Relaxed structures from a DFT study of these cases:
- an O vacancy with added H near the interface of SiO2 on the polar faces of GaN
- an O vacancy near the interface of SiO2 on the polar faces of GaN

They can include metastable forms and reference structures, such as a clean host or a free molecule. Learned potentials proposed many of the starting structures, and made any amorphous part.

A periodic cell (Ga79H7N75O72Si33, charge -1), relaxed in r2SCAN:
266
Lattice="11.4786 0 0 -0.4415 11.4701 0 0.483 -0.349 25.1699" pbc="T T T"
N 2.289 8.87 0.426
N 8.452 7.225 0.504
N 4.588 11.133 0.589
N 9.375 4.201 0.684
N 6.243 4.902 0.728
N 3.215 5.755 0.7
N 0.109 6.498 0.705
N 5.405 8.037 0.673
N 1.88 0.479 0.839
N 1.004 3.486 0.836
N 10.703 9.584 0.814
N 7.718 10.376 0.826
N 10.311 1.206 0.893
N 7.194 1.944 0.878
N 4.106 2.741 0.949
Ga 4.064 9.37 1.215
Ga 3.712 0.902 1.345
Ga 8.01 5.452 1.261
Ga 1.872 7.082 1.261
Ga 10.25 7.757 1.254
Ga 7.193 8.572 1.324
Ga 1.019 10.11 1.323
Ga 6.753 0.133 1.377
Ga 8.973 2.449 1.429
Ga 2.759 4.015 1.424
Ga 11.117 4.758 1.356
Ga 4.992 6.225 1.36
Ga 0.559 1.722 1.5
Ga 5.876 3.204 1.511
Ga 9.45 10.907 1.49
N 8.06 5.517 3.24
N 1.895 7.071 3.234
N 10.252 7.799 3.234
N 4.086 9.338 3.207
N 6.753 0.138 3.329
N 3.676 0.907 3.316
N 11.148 4.747 3.306
N 4.985 6.277 3.294
N 7.19 8.558 3.268
N 1.018 10.089 3.273
N 0.585 1.694 3.413
N 8.954 2.455 3.374
N 5.869 3.207 3.417
N 2.768 3.997 3.35
N 9.419 10.864 3.406
Ga 3.213 5.793 3.936
Ga 0.12 6.548 3.906
Ga 8.51 7.283 3.933
Ga 5.413 8.071 3.916
Ga 2.344 8.838 3.935
Ga 1.914 0.39 3.972
Ga 10.29 1.186 4.024
Ga 7.191 1.918 4.002
Ga 4.084 2.695 3.994
Ga 1.002 3.495 3.987
Ga 9.377 4.26 3.954
Ga 6.315 5.014 3.963
Ga 10.743 9.562 3.957
Ga 7.638 10.337 3.971
Ga 4.545 11.1 3.956
N 1.903 0.384 5.917
N 7.183 1.93 5.929
N 4.084 2.704 5.934
N 1.008 3.484 5.907
N 9.381 4.264 5.894
N 6.311 5.013 5.899
N 3.228 5.784 5.871
N 0.134 6.552 5.869
N 8.519 7.297 5.888
N 5.432 8.068 5.875
N 2.347 8.854 5.888
N 10.754 9.579 5.902
N 7.649 10.343 5.915
N 4.555 11.108 5.906
N 10.296 1.178 5.961
Ga 8.949 2.47 6.525
Ga 5.865 3.229 6.545
Ga 2.763 4.013 6.543
Ga 11.161 4.758 6.517
Ga 4.989 6.283 6.547
Ga 1.918 7.065 6.513
Ga 6.764 0.141 6.57
Ga 3.659 0.901 6.565
Ga 0.614 1.691 6.552
Ga 8.057 5.527 6.571
Ga 10.28 7.82 6.558
Ga 7.197 8.567 6.565
Ga 4.114 9.331 6.568
Ga 1.012 10.093 6.624
Ga 9.425 10.834 6.566
N 8.943 2.475 8.445
N 11.166 4.748 8.446
N 1.952 7.077 8.434
N 6.785 0.148 8.512
N 3.655 0.902 8.504
N 0.642 1.693 8.487
N 5.861 3.233 8.485
N 2.746 4.024 8.471
N 8.037 5.522 8.521
N 4.999 6.266 8.486
N 10.279 7.835 8.51
N 7.22 8.574 8.512
N 4.138 9.331 8.513
N 9.455 10.842 8.511
N 1.003 10.096 8.606
Ga 10.318 1.207 8.979
Ga 0.183 6.554 9.003
Ga 7.184 1.954 9.113
Ga 4.064 2.73 9.055
Ga 9.396 4.253 9.085
Ga 4.567 11.127 9.15
Ga 1.003 3.48 9.167
Ga 6.271 4.994 9.222
Ga 3.232 5.787 9.162
Ga 8.527 7.29 9.175
Ga 5.459 8.029 9.158
Ga 2.374 8.825 9.201
Ga 7.701 10.36 9.193
Ga 1.91 0.412 9.261
Ga 10.717 9.583 9.339
N 10.318 1.303 10.857
N 4.006 2.758 10.939
N 0.264 6.534 10.865
N 9.392 4.253 11.008
H 10.005 0.36 11.073
N 7.161 1.974 11.062
N 0.949 3.467 11.137
N 3.248 5.771 11.08
N 8.543 7.242 11.149
N 5.496 7.971 11.086
N 2.442 8.827 11.136
N 7.718 10.348 11.115
N 4.578 11.168 11.091
N 6.234 4.942 11.238
N 1.934 0.41 11.282
N 10.725 9.477 11.418
Ga 8.943 2.482 11.584
Ga 11.153 4.843 11.567
Ga 6.82 0.18 11.7
Ga 3.759 1.022 11.695
Ga 5.734 3.109 11.707
Ga 8.037 5.442 11.739
Ga 10.384 7.578 11.68
Ga 7.224 8.551 11.719
Ga 4.228 9.338 11.707
Ga 2.735 4.014 11.763
Ga 1.938 7.027 11.783
Ga 0.518 1.669 11.905
Ga 4.931 6.275 11.923
Ga 1.094 10.023 11.922
Ga 9.144 10.44 12.653
O 10.676 5.981 13.062
O 4.913 1.993 13.195
O 9.193 2.159 13.348
H 2.741 3.941 13.29
H 1.727 6.915 13.292
O 4.983 9.384 13.355
O 7.058 0.037 13.496
O 8.211 5.262 13.532
O 7.617 9.098 13.533
O 1.419 9.767 13.694
Si 10.451 1.231 13.752
O 4.782 6.393 13.767
Si 6.292 10.018 14.034
Si 9.627 5.533 14.228
Si 4.976 2.378 14.791
O 6.093 3.576 14.858
O 10.133 4.238 15.036
O 3.119 8.078 15.033
Si 2.312 9.48 14.989
Si 3.941 6.688 15.115
O 9.611 6.814 15.237
O 3.338 10.734 15.157
O 10.751 1.618 15.317
O 3.534 2.899 15.304
O 2.85 5.481 15.336
O 5.929 10.158 15.617
O 1.01 3.526 15.673
O 5.414 1.17 15.77
Si 10.942 3.142 15.897
Si 2.531 4.011 15.912
O 7.404 5.753 16.025
Si 4.645 11.072 16.042
Si 6.799 4.233 16.157
O 1.377 9.473 16.302
Si 8.528 6.879 16.421
O 4.839 6.751 16.523
O 7.911 3.205 16.712
O 8.114 8.436 16.661
O 10.374 9.861 16.899
O 5.637 4.38 17.286
O 10.384 3.175 17.437
O 2.668 4.059 17.505
Si 0.384 9.577 17.526
Si 8.896 9.579 17.513
O 4.285 10.779 17.582
O 7.951 10.883 17.704
Si 5.301 5.88 17.831
O 9.157 6.417 17.842
Si 8.856 3.105 18.028
O 0.424 8.183 18.377
O 0.849 10.804 18.504
O 6.644 6.344 18.675
O 8.604 1.738 18.839
Si 2.757 4.844 18.892
O 4.092 5.772 18.902
Si 7.962 0.273 19.033
Si 8.185 5.898 19.038
O 9.261 9.121 19.029
Si 4.861 -0.168 19.098
O 8.436 4.292 19.064
O 1.473 5.805 19.133
O 6.382 0.339 19.265
O 3.928 1.144 19.3
Si 0.983 7.275 19.598
Si 1.145 -0.16 20.045
O 2.844 3.65 19.965
O 4.014 10.046 20.062
O 2.272 8.017 20.234
O 1.59 1.379 20.303
Si 3.066 2.093 20.303
O 8.639 6.547 20.442
Si 9.39 10.043 20.364
O 8.103 11.013 20.368
O 10.642 11.059 20.449
O 11.262 7.051 20.689
Si 2.839 9.356 20.948
O 1.627 10.424 21.028
Si 9.788 7.301 21.301
O 9.507 8.89 21.474
O 3.916 2.192 21.673
O 5.34 0.047 22.321
O 3.22 8.929 22.473
Si 4.816 1.482 22.796
O 9.656 6.726 22.833
O 5.732 8.969 23.382
O 6.035 2.249 23.55
O 4.914 4.482 23.487
O 11.065 4.584 23.524
O 2.324 5.065 23.538
O 1.096 7.661 23.508
O 9.777 2.231 23.6
O 8.357 4.405 23.61
O 6.974 6.574 23.646
O 1.119 1.203 23.715
O 7.784 -0.241 23.779
O 4.279 6.921 23.786
O 8.328 8.647 23.808
Si 2.265 8.712 23.786
Ga 5.595 10.708 23.769
O 9.909 10.665 23.798
O 3.695 1.033 23.946
Ga 0.752 5.904 23.919
Si 8.526 7.063 23.94
O 1.62 10.213 23.86
Si 9.787 3.771 24.032
Ga 6.597 4.013 23.956
Ga 10.856 0.902 24.096
Si 3.773 5.397 24.076
Si 5.734 7.574 24.075
Si 8.445 10.182 24.228
Si 2.302 0.288 24.254
H 7.653 1.561 25.022
H 1.492 3.08 24.983
H 11.134 9.353 24.968
H 4.668 2.414 25.104

A periodic cell (Ga79H7N75O72Si33, charge +3), relaxed in HSE06:
266
Lattice="11.4786 0 0 -0.4415 11.4701 0 0.483 -0.349 25.1699" pbc="T T T"
N 8.454 7.215 0.533
N 2.294 8.861 0.453
N 4.592 11.127 0.614
N 9.377 4.193 0.722
N 3.22 5.745 0.727
N 0.113 6.488 0.74
N 5.41 8.028 0.7
N 6.244 4.891 0.758
N 10.704 9.577 0.846
N 1.881 0.466 0.868
N 10.309 1.198 0.926
N 7.194 1.938 0.915
N 1.004 3.479 0.87
N 7.719 10.363 0.862
N 4.107 2.735 0.981
Ga 4.068 9.363 1.211
Ga 3.714 0.895 1.344
Ga 8.008 5.441 1.268
Ga 1.878 7.074 1.263
Ga 10.251 7.749 1.257
Ga 7.194 8.561 1.331
Ga 1.022 10.1 1.328
Ga 6.755 0.126 1.385
Ga 8.974 2.442 1.444
Ga 2.758 4.009 1.438
Ga 11.117 4.748 1.374
Ga 4.995 6.216 1.366
Ga 0.558 1.715 1.507
Ga 5.877 3.199 1.53
Ga 9.45 10.902 1.504
N 4.087 9.338 3.221
N 3.671 0.91 3.341
N 11.142 4.741 3.345
N 8.059 5.512 3.27
N 4.986 6.275 3.316
N 1.895 7.067 3.255
N 10.249 7.799 3.261
N 7.189 8.557 3.293
N 1.015 10.091 3.301
N 6.752 0.141 3.361
N 0.577 1.699 3.439
N 8.953 2.456 3.408
N 2.761 3.997 3.383
N 9.415 10.868 3.438
N 5.87 3.211 3.451
Ga 3.215 5.795 3.928
Ga 0.12 6.545 3.889
Ga 8.505 7.277 3.925
Ga 5.408 8.07 3.9
Ga 2.347 8.835 3.914
Ga 10.736 9.563 3.946
Ga 4.539 11.098 3.94
Ga 1.906 0.401 3.958
Ga 10.286 1.191 4.026
Ga 7.194 1.923 4.005
Ga 4.084 2.7 3.983
Ga 0.996 3.492 3.999
Ga 9.37 4.257 3.964
Ga 6.314 5.019 3.969
Ga 7.635 10.337 3.966
N 1.885 0.414 5.937
N 4.087 2.72 5.947
N 9.368 4.26 5.94
N 6.308 5.03 5.935
N 3.231 5.795 5.886
N 0.127 6.551 5.882
N 8.508 7.295 5.907
N 5.423 8.075 5.886
N 2.35 8.853 5.891
N 10.739 9.591 5.926
N 7.642 10.351 5.948
N 4.541 11.113 5.92
N 10.287 1.189 6.003
N 7.189 1.946 5.961
N 0.995 3.482 5.957
Ga 6.748 0.16 6.529
Ga 3.653 0.924 6.514
Ga 5.864 3.243 6.528
Ga 2.766 4.027 6.511
Ga 11.143 4.768 6.505
Ga 4.985 6.301 6.54
Ga 1.909 7.063 6.478
Ga 10.27 7.815 6.509
Ga 7.182 8.564 6.526
Ga 4.113 9.332 6.541
Ga 1.022 10.103 6.539
Ga 9.415 10.857 6.548
Ga 0.585 1.696 6.57
Ga 8.948 2.471 6.551
Ga 8.055 5.532 6.577
N 1.933 7.073 8.422
N 6.751 0.18 8.499
N 3.64 0.941 8.481
N 8.946 2.468 8.53
N 5.86 3.254 8.498
N 2.748 4.053 8.462
N 11.133 4.765 8.472
N 4.999 6.306 8.526
N 10.263 7.837 8.491
N 7.192 8.574 8.507
N 4.132 9.336 8.54
N 1.027 10.116 8.541
N 0.589 1.699 8.613
N 8.046 5.537 8.581
N 9.43 10.865 8.574
Ga 4.06 2.76 9.017
Ga 0.167 6.566 8.97
Ga 10.262 1.21 9.098
Ga 7.165 1.972 9.112
Ga 1.01 3.547 9.089
Ga 9.384 4.25 9.121
Ga 3.229 5.812 9.141
Ga 2.344 8.816 9.112
Ga 10.77 9.572 9.143
Ga 7.617 10.358 9.079
Ga 4.533 11.16 9.063
Ga 1.935 0.405 9.17
Ga 6.262 5.013 9.191
Ga 8.511 7.332 9.154
Ga 5.464 8.054 9.178
N 3.999 2.799 10.911
N 0.223 6.592 10.852
N 7.652 10.39 11.035
N 4.502 11.187 11.037
N 7.145 1.976 11.081
N 0.947 3.558 11.111
N 9.373 4.233 11.11
N 3.251 5.821 11.079
N 2.374 8.836 11.073
N 10.267 1.2 11.205
N 8.513 7.342 11.175
N 5.498 8.095 11.246
N 1.944 0.439 11.3
N 6.236 4.99 11.251
N 10.791 9.553 11.265
Ga 0.587 1.747 11.43
Ga 4.131 9.383 11.429
Ga 9.421 10.834 11.437
Ga 11.13 4.909 11.544
Ga 6.733 0.183 11.63
Ga 8.032 5.519 11.611
Ga 10.354 7.674 11.611
Ga 3.763 1.087 11.7
Ga 5.725 3.147 11.666
Ga 2.764 4.063 11.747
Ga 8.871 2.479 11.772
Ga 1.911 7.043 11.765
Ga 4.923 6.314 11.932
Ga 7.258 8.686 11.902
Ga 1.124 10.055 11.917
O 10.639 6.078 13.037
O 4.87 2.029 13.153
H 2.714 3.925 13.271
H 1.715 6.917 13.279
O 6.023 11.255 13.348
O 8.229 5.505 13.537
O 8.542 2.415 13.6
O 7.617 9.199 13.662
O 1.421 9.667 13.662
O 4.913 6.351 13.783
H 7.451 5.615 14.106
Si 9.737 5.699 14.289
Si 6.92 10.467 14.405
Si 4.941 2.333 14.757
Si 8.861 1.663 14.947
O 6.11 3.509 14.851
O 3.244 8.038 14.947
O 8.461 0.125 14.986
O 10.172 4.363 15.027
Si 2.323 9.39 14.965
O 3.38 10.629 15.039
Si 3.996 6.609 15.102
O 2.85 5.445 15.237
O 3.531 2.877 15.284
O 9.629 6.915 15.308
O 10.392 1.832 15.408
O 1.02 3.46 15.595
O 5.929 10.118 15.634
O 5.409 1.112 15.693
Si 10.961 3.272 15.934
Si 2.535 3.999 15.876
O 7.58 5.533 15.98
Si 4.619 11.009 16.007
Si 6.877 4.051 16.156
O 1.415 9.357 16.28
O 8.081 2.842 16.415
O 4.904 6.525 16.489
Si 8.557 6.812 16.512
O 8.062 8.324 16.75
O 10.391 9.685 16.859
O 5.827 4.205 17.349
O 2.647 4.076 17.45
O 10.427 3.324 17.475
Si 0.405 9.457 17.515
Si 8.935 9.469 17.538
O 4.213 10.762 17.532
O 7.999 10.774 17.696
Si 5.358 5.721 17.846
O 9.215 6.295 17.875
Si 8.93 2.968 17.995
O 0.474 8.073 18.361
O 0.811 10.713 18.467
O 6.695 6.279 18.616
O 8.676 1.604 18.743
O 8.273 4.153 18.846
Si 2.763 4.76 18.899
O 4.157 5.609 18.893
Si 7.981 0.144 19.019
Si 8.199 5.782 19.042
O 9.307 9.027 19.038
Si 4.862 -0.247 19.077
O 6.403 0.246 19.167
O 1.508 5.733 19.153
O 3.961 1.069 19.32
Si 1.011 7.2 19.623
O 2.829 3.53 19.901
Si 1.147 -0.259 20.023
O 4.045 9.957 20.027
O 2.306 7.933 20.239
O 1.589 1.28 20.262
Si 3.062 1.994 20.311
Si 9.403 9.943 20.382
O 8.119 10.925 20.355
O 8.693 6.33 20.453
O 10.657 10.944 20.462
O 11.268 6.987 20.686
Si 2.872 9.28 20.942
O 1.655 10.337 20.974
Si 9.794 7.19 21.318
O 9.449 8.766 21.46
O 3.879 2.144 21.687
O 5.341 0.043 22.337
O 3.227 8.888 22.474
Si 4.803 1.47 22.817
O 9.642 6.672 22.855
O 5.736 8.961 23.415
O 4.931 4.502 23.498
O 1.109 7.641 23.543
O 6.011 2.249 23.566
O 9.777 2.223 23.64
O 11.071 4.572 23.567
O 2.336 5.048 23.57
O 8.36 4.398 23.657
O 6.973 6.567 23.672
O 7.791 -0.253 23.825
O 1.121 1.182 23.756
O 4.273 6.925 23.828
O 8.345 8.629 23.841
Si 2.281 8.69 23.798
O 9.911 10.648 23.838
Ga 5.606 10.703 23.776
Ga 0.768 5.884 23.945
O 1.657 10.198 23.875
O 3.701 1.019 23.982
Ga 6.598 4.002 23.969
Si 8.524 7.043 23.965
Ga 10.855 0.889 24.113
Si 9.792 3.761 24.064
Si 3.782 5.393 24.096
Si 5.737 7.565 24.098
Si 2.309 0.271 24.278
Si 8.449 10.163 24.26
H 1.493 3.074 25.018
H 11.131 9.353 25
H 7.656 1.557 25.06
H 4.674 2.406 25.136

A periodic cell (Ga79H7N75O72Si33, charge +3), relaxed in HSE06:
266
Lattice="11.4786 0 0 -0.4415 11.4701 0 0.483 -0.349 25.1699" pbc="T T T"
N 2.309 8.853 0.449
N 8.462 7.209 0.521
N 4.601 11.121 0.615
N 9.39 4.188 0.713
N 3.23 5.737 0.72
N 0.125 6.484 0.73
N 5.416 8.019 0.695
N 6.254 4.885 0.752
N 10.716 9.57 0.841
N 1.896 0.463 0.862
N 10.32 1.192 0.923
N 7.206 1.93 0.912
N 1.015 3.471 0.863
N 7.728 10.358 0.867
N 4.117 2.726 0.977
Ga 10.26 7.741 1.246
Ga 4.079 9.355 1.208
Ga 3.725 0.887 1.344
Ga 8.019 5.435 1.256
Ga 1.889 7.067 1.254
Ga 7.202 8.553 1.321
Ga 1.035 10.093 1.315
Ga 6.764 0.12 1.384
Ga 8.985 2.437 1.435
Ga 2.77 4.001 1.43
Ga 11.129 4.743 1.361
Ga 5.004 6.208 1.36
Ga 0.57 1.707 1.5
Ga 5.887 3.191 1.52
Ga 9.462 10.895 1.498
N 1.905 7.053 3.249
N 4.097 9.323 3.221
N 3.682 0.895 3.341
N 11.153 4.727 3.334
N 8.068 5.497 3.259
N 4.994 6.261 3.31
N 10.258 7.784 3.251
N 7.196 8.541 3.287
N 1.026 10.076 3.295
N 6.76 0.127 3.36
N 0.588 1.683 3.435
N 8.962 2.44 3.401
N 5.879 3.195 3.443
N 2.772 3.983 3.375
N 9.425 10.852 3.436
Ga 3.224 5.78 3.922
Ga 0.13 6.53 3.878
Ga 8.513 7.261 3.913
Ga 5.417 8.054 3.897
Ga 2.357 8.819 3.909
Ga 10.746 9.545 3.935
Ga 4.549 11.082 3.937
Ga 1.917 0.384 3.952
Ga 10.295 1.176 4.017
Ga 7.202 1.908 3.998
Ga 4.094 2.686 3.977
Ga 1.007 3.479 3.987
Ga 9.379 4.243 3.951
Ga 6.323 5.003 3.958
Ga 7.643 10.319 3.957
N 1.899 0.39 5.938
N 4.095 2.698 5.943
N 1.006 3.463 5.944
N 9.377 4.238 5.924
N 6.314 5.006 5.921
N 3.237 5.773 5.882
N 0.138 6.53 5.872
N 8.515 7.27 5.892
N 5.428 8.052 5.887
N 2.36 8.83 5.893
N 10.75 9.564 5.921
N 7.648 10.325 5.943
N 4.551 11.089 5.92
N 10.297 1.164 5.999
N 7.195 1.923 5.955
Ga 6.757 0.138 6.525
Ga 3.669 0.903 6.51
Ga 8.954 2.452 6.538
Ga 5.873 3.223 6.525
Ga 2.775 4.004 6.506
Ga 11.151 4.745 6.491
Ga 4.992 6.272 6.535
Ga 1.916 7.04 6.477
Ga 10.275 7.783 6.497
Ga 7.193 8.534 6.52
Ga 4.122 9.311 6.543
Ga 1.031 10.078 6.529
Ga 9.42 10.828 6.529
Ga 0.598 1.678 6.55
Ga 8.061 5.506 6.565
N 1.938 7.049 8.428
N 6.759 0.15 8.499
N 3.662 0.913 8.485
N 8.953 2.438 8.513
N 5.868 3.228 8.493
N 2.757 4.025 8.459
N 11.141 4.737 8.45
N 5.002 6.266 8.517
N 10.264 7.792 8.479
N 7.2 8.531 8.5
N 0.607 1.677 8.593
N 8.047 5.5 8.552
N 4.136 9.313 8.556
N 1.031 10.086 8.555
N 9.434 10.822 8.564
Ga 10.277 1.176 9.049
Ga 4.073 2.74 9.023
Ga 0.17 6.529 8.972
Ga 1.949 0.388 9.132
Ga 7.17 1.948 9.104
Ga 1.014 3.532 9.08
Ga 9.389 4.229 9.109
Ga 3.235 5.781 9.143
Ga 2.352 8.786 9.111
Ga 10.765 9.519 9.108
Ga 7.615 10.314 9.065
Ga 4.551 11.138 9.081
Ga 6.278 4.985 9.208
Ga 8.514 7.273 9.164
Ga 5.47 8.009 9.162
N 0.227 6.549 10.849
N 4.008 2.771 10.916
N 7.651 10.329 11.028
N 10.301 1.14 11.115
N 7.154 1.949 11.076
N 0.952 3.534 11.101
N 9.386 4.194 11.072
N 3.241 5.794 11.081
N 2.38 8.824 11.116
N 4.532 11.159 11.083
N 6.231 4.96 11.241
N 8.514 7.266 11.161
N 5.487 8.04 11.206
N 1.964 0.419 11.31
N 10.784 9.488 11.299
Ga 0.598 1.726 11.378
Ga 4.159 9.344 11.408
Ga 9.421 10.789 11.362
Ga 6.775 0.157 11.65
Ga 11.118 4.875 11.574
Ga 3.794 1.076 11.725
Ga 8.916 2.438 11.662
Ga 5.738 3.134 11.689
Ga 10.338 7.571 11.661
Ga 2.764 4.033 11.751
Ga 8.027 5.445 11.756
Ga 1.899 6.995 11.765
Ga 7.253 8.585 11.847
Ga 1.098 10.053 11.779
Ga 4.923 6.268 11.94
O 10.639 6.059 13.053
O 4.883 2.052 13.182
H 2.702 3.902 13.277
H 1.655 6.981 13.278
O 6.672 -0.135 13.407
O 8.852 2.056 13.479
O 8.213 5.277 13.543
O 7.462 8.983 13.634
O 4.767 6.398 13.765
O 1.271 9.747 13.8
Si 9.61 5.603 14.244
H 0.4 9.705 14.219
Si 6.984 10.322 14.378
Si 9.254 1.22 14.71
Si 4.944 2.416 14.79
O 6.064 3.601 14.883
O 3.108 8.031 14.934
O 8.374 11.187 14.859
O 10.168 4.286 14.992
O 3.47 10.619 14.95
Si 3.915 6.61 15.114
Si 2.397 9.434 15.099
O 3.495 2.883 15.316
O 2.789 5.436 15.271
O 9.604 6.853 15.268
O 10.448 1.738 15.585
O 5.419 1.159 15.683
O 0.977 3.429 15.715
O 5.998 10.174 15.651
Si 2.491 3.991 15.939
Si 10.893 3.297 16.027
O 7.398 5.789 16.017
Si 4.681 11.069 15.982
Si 6.788 4.279 16.175
O 1.449 9.552 16.347
O 4.765 6.716 16.514
Si 8.508 6.923 16.454
O 7.93 3.22 16.663
O 8.149 8.496 16.671
O 10.451 9.83 16.827
O 5.653 4.41 17.316
O 10.33 3.416 17.538
O 2.63 4.119 17.507
Si 8.979 9.625 17.509
O 4.176 10.801 17.475
Si 0.404 9.562 17.585
O 8.072 10.956 17.666
Si 5.262 5.901 17.861
O 9.107 6.443 17.869
Si 8.787 3.193 18.078
O 0.479 8.127 18.317
O 0.809 10.786 18.558
O 6.59 6.446 18.651
O 8.56 1.79 18.807
Si 2.735 4.846 18.936
O 4.059 5.79 18.915
Si 4.838 -0.193 19.03
Si 7.975 0.292 18.996
O 9.386 9.216 19.015
O 6.386 0.254 19.098
O 8.262 4.351 19.067
Si 8.107 5.97 19.066
O 1.444 5.779 19.196
O 3.957 1.139 19.276
Si 0.968 7.266 19.617
O 2.882 3.626 19.949
O 3.996 10.024 19.987
Si 1.152 -0.149 20.105
O 2.25 8.025 20.225
O 1.625 1.381 20.302
Si 3.106 2.076 20.307
O 8.11 11.056 20.33
Si 9.405 10.099 20.39
O 8.584 6.604 20.451
O 10.655 11.104 20.538
O 11.208 7.11 20.659
Si 2.851 9.347 20.941
O 1.656 10.429 21.045
Si 9.749 7.342 21.311
O 9.443 8.925 21.474
O 3.952 2.174 21.668
O 5.362 0.046 22.336
O 3.239 8.908 22.453
Si 4.834 1.476 22.812
O 9.641 6.741 22.825
O 5.724 8.96 23.416
O 4.943 4.5 23.494
O 1.137 7.637 23.527
O 6.036 2.248 23.581
O 9.79 2.228 23.635
O 11.066 4.596 23.553
O 2.342 5.032 23.568
O 8.375 4.419 23.655
O 6.971 6.562 23.664
O 7.799 -0.252 23.832
O 1.129 1.172 23.75
O 4.269 6.923 23.82
Si 2.307 8.687 23.785
Ga 5.614 10.701 23.775
Ga 0.781 5.886 23.931
O 8.317 8.63 23.853
O 1.675 10.191 23.884
O 9.917 10.643 23.852
O 3.708 1.028 23.96
Ga 6.612 4.008 23.96
Si 8.522 7.043 23.952
Ga 10.862 0.887 24.108
Si 9.803 3.768 24.054
Si 3.789 5.386 24.088
Si 5.736 7.56 24.091
Si 2.325 0.27 24.268
Si 8.452 10.162 24.265
H 1.506 3.065 25.011
H 11.14 9.349 24.996
H 7.663 1.547 25.057
H 4.684 2.395 25.132
